Relaxed structures: F-43m InAs(110) on Pm-3m KHgF3(110)

1 cell of InAs(110) on 1 of KHgF3(110), with [1-10] along [001]; the film is strained by +4.8% and +4.8% in the plane and −3.1% along its normal. The learned potential PET-MAD placed the film on the substrate, for up to three pairs of terminations. DFT then relaxed up to 6 Å on each side of the interface, with the rest of the substrate held and the rest of the film rigid, and the same atoms of each slab alone.

The interface (11 As, 21 F, 7 Hg, 11 In and 7 K atoms), relaxed in r2SCAN+rVV10:
57
Lattice="4.5102 0 0 0 6.3784 0 0 0 57.6" pbc="T T F"
F 2.228 4.516 7.005
Hg 2.228 2.753 8.088
K 4.494 5.486 8.235
F 2.233 0.726 8.7
F 4.484 2.789 8.788
F 2.209 4.4 9.904
Hg 2.244 0.018 10.951
F 4.497 0.139 11.194
K 4.488 3.283 11.359
F 2.255 1.595 12.608
F 2.255 4.784 12.608
K 0 0 14.203
F 0 3.189 14.203
Hg 2.255 3.189 14.203
F 2.255 1.595 15.797
F 2.255 4.784 15.797
F 0 0 17.392
Hg 2.255 0 17.392
K 0 3.189 17.392
F 2.255 1.595 18.986
F 2.255 4.784 18.986
K 0 0 20.581
F 0 3.189 20.581
Hg 2.255 3.189 20.581
F 2.255 1.595 22.176
F 2.255 4.784 22.176
F 0.015 0.343 23.527
Hg 2.279 0.016 23.734
K 0.195 3.062 23.783
F 2.215 4.757 25.233
F 2.175 1.477 25.596
K 0.009 5.991 26.08
F 4.447 3.352 26.43
Hg 2.232 2.957 27.202
F 4.083 0.4 28.356
As 2.059 3.907 29.511
In 4.297 5.343 29.775
In 2.102 2.195 31.577
As 4.358 0.712 31.733
As 2.099 3.864 33.7
In 4.354 5.393 33.777
As 4.353 0.701 35.832
In 2.099 2.231 35.831
As 2.098 3.89 37.918
In 4.354 5.421 37.918
As 4.353 0.701 40.004
In 2.099 2.231 40.004
As 2.098 3.89 42.09
In 4.354 5.421 42.09
As 4.353 0.701 44.177
In 2.099 2.231 44.177
In 4.359 5.409 46.233
As 2.102 3.862 46.283
As 4.354 0.725 48.341
In 2.102 2.232 48.42
In 4.348 4.992 49.911
As 2.093 3.745 50.613

The strained slab of F-43m InAs(110) alone (11 As and 11 In atoms), relaxed in r2SCAN+rVV10:
22
Lattice="4.5102 0 0 0 6.3784 0 0 0 34.56" pbc="T T F"
As 2.092 3.736 6.672
In 4.348 4.984 7.37
As 4.353 0.716 8.943
In 2.101 2.225 8.865
As 2.1 3.854 11.005
In 4.358 5.401 11.05
As 4.352 0.691 13.107
In 2.098 2.222 13.107
As 2.096 3.881 15.193
In 4.353 5.411 15.193
As 4.352 0.691 17.279
In 2.098 2.222 17.279
As 2.096 3.881 19.366
In 4.353 5.411 19.366
As 4.352 0.691 21.452
In 2.098 2.222 21.452
In 4.358 5.4 23.508
As 2.101 3.853 23.558
As 4.354 0.716 25.616
In 2.101 2.222 25.696
In 4.348 4.982 27.187
As 2.092 3.736 27.888
